Relaxed structures: P42/mnm TiO2(100) on I4/mmm Sr4P2O(001)

5 cells of TiO2(100) on 3 of Sr4P2O(001), with [010] along [010]; the film is strained by +4.5% and −2.7% in the plane and −1.5% along its normal. The learned potential PET-MAD placed the film on the substrate, for up to three pairs of terminations. DFT then relaxed up to 6 Å on each side of the interface, with the rest of the substrate held and the rest of the film rigid, and the same atoms of each slab alone.

The interface (89 O, 18 P, 36 Sr and 40 Ti atoms), relaxed in r2SCAN+rVV10:
183
Lattice="4.796 0 0 0 14.3879 0 0 0 56" pbc="T T F"
Sr 0.003 0.01 7.1
Sr 0.003 4.806 7.1
Sr 0.003 9.601 7.1
P 2.391 2.393 7.666
P 2.391 7.189 7.666
P 2.391 11.985 7.666
O 4.795 -0.001 9.692
O 4.795 4.795 9.692
O 4.795 9.591 9.692
Sr 2.397 0 9.809
Sr 4.793 2.398 9.812
Sr 2.397 4.796 9.809
Sr 4.793 7.194 9.812
Sr 2.397 9.592 9.809
Sr 4.793 11.99 9.812
P 2.398 2.398 12.02
P 2.398 7.194 12.02
P 2.398 11.99 12.02
Sr 0 0 12.656
Sr 0 4.796 12.656
Sr 0 9.592 12.656
Sr 2.398 2.398 15.048
Sr 2.398 7.194 15.048
Sr 2.398 11.99 15.048
P 0 0 15.684
P 0 4.796 15.684
P 0 9.592 15.684
Sr 2.398 0 17.839
Sr 0 2.398 17.839
O 2.398 2.398 17.839
Sr 2.398 4.796 17.839
Sr 0 7.194 17.839
O 2.398 7.194 17.839
Sr 2.398 9.592 17.839
Sr 0 11.99 17.839
O 2.398 11.99 17.839
P 0 0 19.994
P 0 4.796 19.994
P 0 9.592 19.994
Sr 2.398 2.398 20.63
Sr 2.398 7.194 20.63
Sr 2.398 11.99 20.63
Sr 0 0 23.022
Sr 0 4.796 23.022
Sr 0 9.592 23.022
P 2.398 2.398 23.658
P 2.398 7.194 23.658
P 2.398 11.99 23.658
O 0.013 4.791 25.564
O 0.012 14.384 25.573
O 0.003 9.586 25.688
Sr 2.413 4.79 25.842
Sr 0.016 7.175 25.774
Sr 2.402 9.591 25.794
Sr 0.015 11.998 25.76
Sr 2.412 0.016 25.864
Sr 0.027 2.396 25.905
P 2.448 2.437 27.919
P 2.427 7.215 27.901
P 2.426 11.956 27.906
Sr 4.746 9.556 28.609
Sr 0.006 5.032 28.921
Sr 0.002 13.972 28.943
O 0.493 0.809 31.004
O 0.485 3.798 31.004
O 0.472 6.552 31.007
O 0.468 9.502 30.965
O 0.467 12.439 31.013
Ti 0.929 2.306 32.035
Ti 0.936 8.033 32.062
Ti 0.936 10.961 32.071
Ti 0.98 5.182 32.208
Ti 0.982 13.811 32.212
O 2.08 9.496 32.831
O 2.097 0.888 32.868
O 2.096 3.716 32.865
O 2.093 6.64 32.871
O 2.094 12.355 32.872
O 4.398 2.302 33.299
O 4.391 8.05 33.3
O 4.39 10.942 33.305
O 4.378 5.182 33.357
O 4.379 13.81 33.359
Ti 3.401 0.874 34.306
Ti 3.401 3.732 34.307
Ti 3.401 6.627 34.333
Ti 3.388 9.494 34.256
Ti 3.401 12.364 34.338
O 2.524 2.302 35.215
O 2.5 5.179 35.195
O 2.519 8.066 35.2
O 2.518 10.925 35.199
O 2.501 13.812 35.196
O 0.129 0.864 35.599
O 0.128 3.739 35.598
O 0.126 6.62 35.598
O 0.133 9.495 35.592
O 0.126 12.371 35.598
Ti 0.996 2.298 36.557
Ti 0.996 5.176 36.557
Ti 0.996 8.053 36.557
Ti 0.996 10.931 36.557
Ti 0.996 13.809 36.557
O 1.888 0.863 37.489
O 1.888 3.74 37.489
O 1.888 6.618 37.489
O 1.888 9.495 37.489
O 1.888 12.373 37.489
O 4.284 2.306 37.886
O 4.284 5.183 37.886
O 4.284 8.061 37.886
O 4.284 10.939 37.886
O 4.284 13.816 37.886
Ti 3.394 0.862 38.817
Ti 3.394 3.739 38.817
Ti 3.394 6.617 38.817
Ti 3.394 9.494 38.817
Ti 3.394 12.372 38.817
O 2.506 2.298 39.75
O 2.506 5.176 39.75
O 2.506 8.053 39.75
O 2.506 10.931 39.75
O 2.506 13.809 39.75
O 0.111 0.856 40.144
O 0.111 3.734 40.144
O 0.111 6.611 40.144
O 0.111 9.489 40.144
O 0.111 12.367 40.144
Ti 0.996 2.298 41.078
Ti 0.996 5.176 41.078
Ti 0.996 8.053 41.078
Ti 0.996 10.931 41.078
Ti 0.996 13.809 41.078
O 1.888 0.863 42.009
O 1.888 3.74 42.009
O 1.888 6.618 42.009
O 1.888 9.495 42.009
O 1.888 12.373 42.009
O 4.284 2.306 42.407
O 4.284 5.183 42.407
O 4.284 8.061 42.407
O 4.284 10.939 42.407
O 4.284 13.816 42.407
Ti 3.394 0.862 43.338
Ti 3.394 3.739 43.338
Ti 3.394 6.617 43.338
Ti 3.394 9.494 43.338
Ti 3.394 12.372 43.338
O 2.561 2.304 44.282
O 2.561 5.181 44.282
O 2.561 8.059 44.282
O 2.561 10.937 44.282
O 2.561 13.814 44.282
O 0.159 0.866 44.681
O 0.159 3.743 44.681
O 0.159 6.621 44.681
O 0.159 9.498 44.681
O 0.159 12.376 44.681
Ti 0.959 2.304 45.625
Ti 0.959 5.182 45.625
Ti 0.959 8.06 45.625
Ti 0.959 10.937 45.625
Ti 0.959 13.815 45.625
O 1.98 0.865 46.536
O 1.98 3.742 46.536
O 1.98 6.62 46.536
O 1.98 9.498 46.536
O 1.98 12.375 46.536
O 4.502 2.305 47.008
O 4.502 5.182 47.008
O 4.502 8.06 47.008
O 4.502 10.938 47.008
O 4.502 13.815 47.008
Ti 3.307 0.86 47.816
Ti 3.307 3.738 47.816
Ti 3.307 6.615 47.816
Ti 3.307 9.493 47.816
Ti 3.307 12.371 47.816
O 2.856 2.302 48.846
O 2.856 5.18 48.846
O 2.856 8.057 48.846
O 2.856 10.935 48.846
O 2.856 13.812 48.846

The strained slab of P42/mnm TiO2(100) alone (80 O and 40 Ti atoms), relaxed in r2SCAN+rVV10:
120
Lattice="4.796 0 0 0 14.3879 0 0 0 32" pbc="T T F"
O 0.466 0.858 7.101
O 0.466 3.736 7.101
O 0.466 6.613 7.101
O 0.466 9.491 7.101
O 0.466 12.368 7.101
Ti 0.906 2.296 8.132
Ti 0.906 5.174 8.132
Ti 0.906 8.052 8.132
Ti 0.906 10.929 8.132
Ti 0.906 13.807 8.132
O 2.087 0.859 8.954
O 2.087 3.736 8.954
O 2.087 6.614 8.954
O 2.087 9.491 8.954
O 2.087 12.369 8.954
O 4.371 2.297 9.413
O 4.371 5.175 9.413
O 4.371 8.052 9.413
O 4.371 10.93 9.413
O 4.371 13.807 9.413
Ti 3.356 0.858 10.324
Ti 3.356 3.736 10.324
Ti 3.356 6.613 10.324
Ti 3.356 9.491 10.324
Ti 3.356 12.368 10.324
O 2.553 2.297 11.271
O 2.553 5.175 11.271
O 2.553 8.052 11.271
O 2.553 10.93 11.271
O 2.553 13.808 11.271
O 0.154 0.859 11.664
O 0.154 3.736 11.664
O 0.154 6.614 11.664
O 0.154 9.492 11.664
O 0.154 12.369 11.664
Ti 0.993 2.294 12.608
Ti 0.993 5.172 12.608
Ti 0.993 8.049 12.608
Ti 0.993 10.927 12.608
Ti 0.993 13.804 12.608
O 1.884 0.859 13.539
O 1.884 3.736 13.539
O 1.884 6.614 13.539
O 1.884 9.491 13.539
O 1.884 12.369 13.539
O 4.28 2.302 13.936
O 4.28 5.179 13.936
O 4.28 8.057 13.936
O 4.28 10.934 13.936
O 4.28 13.812 13.936
Ti 3.39 0.858 14.867
Ti 3.39 3.735 14.867
Ti 3.39 6.613 14.867
Ti 3.39 9.49 14.867
Ti 3.39 12.368 14.867
O 2.502 2.294 15.801
O 2.502 5.172 15.801
O 2.502 8.049 15.801
O 2.502 10.927 15.801
O 2.502 13.804 15.801
O 0.108 0.852 16.194
O 0.108 3.73 16.194
O 0.108 6.607 16.194
O 0.108 9.485 16.194
O 0.108 12.362 16.194
Ti 0.993 2.294 17.128
Ti 0.993 5.172 17.128
Ti 0.993 8.049 17.128
Ti 0.993 10.927 17.128
Ti 0.993 13.804 17.128
O 1.884 0.859 18.06
O 1.884 3.736 18.06
O 1.884 6.614 18.06
O 1.884 9.491 18.06
O 1.884 12.369 18.06
O 4.28 2.302 18.457
O 4.28 5.179 18.457
O 4.28 8.057 18.457
O 4.28 10.934 18.457
O 4.28 13.812 18.457
Ti 3.39 0.858 19.388
Ti 3.39 3.735 19.388
Ti 3.39 6.613 19.388
Ti 3.39 9.49 19.388
Ti 3.39 12.368 19.388
O 2.557 2.3 20.332
O 2.557 5.177 20.332
O 2.557 8.055 20.332
O 2.557 10.933 20.332
O 2.557 13.81 20.332
O 0.156 0.861 20.732
O 0.156 3.739 20.732
O 0.156 6.617 20.732
O 0.156 9.494 20.732
O 0.156 12.372 20.732
Ti 0.956 2.3 21.675
Ti 0.956 5.178 21.675
Ti 0.956 8.056 21.675
Ti 0.956 10.933 21.675
Ti 0.956 13.811 21.675
O 1.976 0.861 22.587
O 1.976 3.738 22.587
O 1.976 6.616 22.587
O 1.976 9.493 22.587
O 1.976 12.371 22.587
O 4.498 2.301 23.058
O 4.498 5.178 23.058
O 4.498 8.056 23.058
O 4.498 10.934 23.058
O 4.498 13.811 23.058
Ti 3.303 0.856 23.866
Ti 3.303 3.734 23.866
Ti 3.303 6.611 23.866
Ti 3.303 9.489 23.866
Ti 3.303 12.367 23.866
O 2.852 2.298 24.896
O 2.852 5.176 24.896
O 2.852 8.053 24.896
O 2.852 10.931 24.896
O 2.852 13.808 24.896
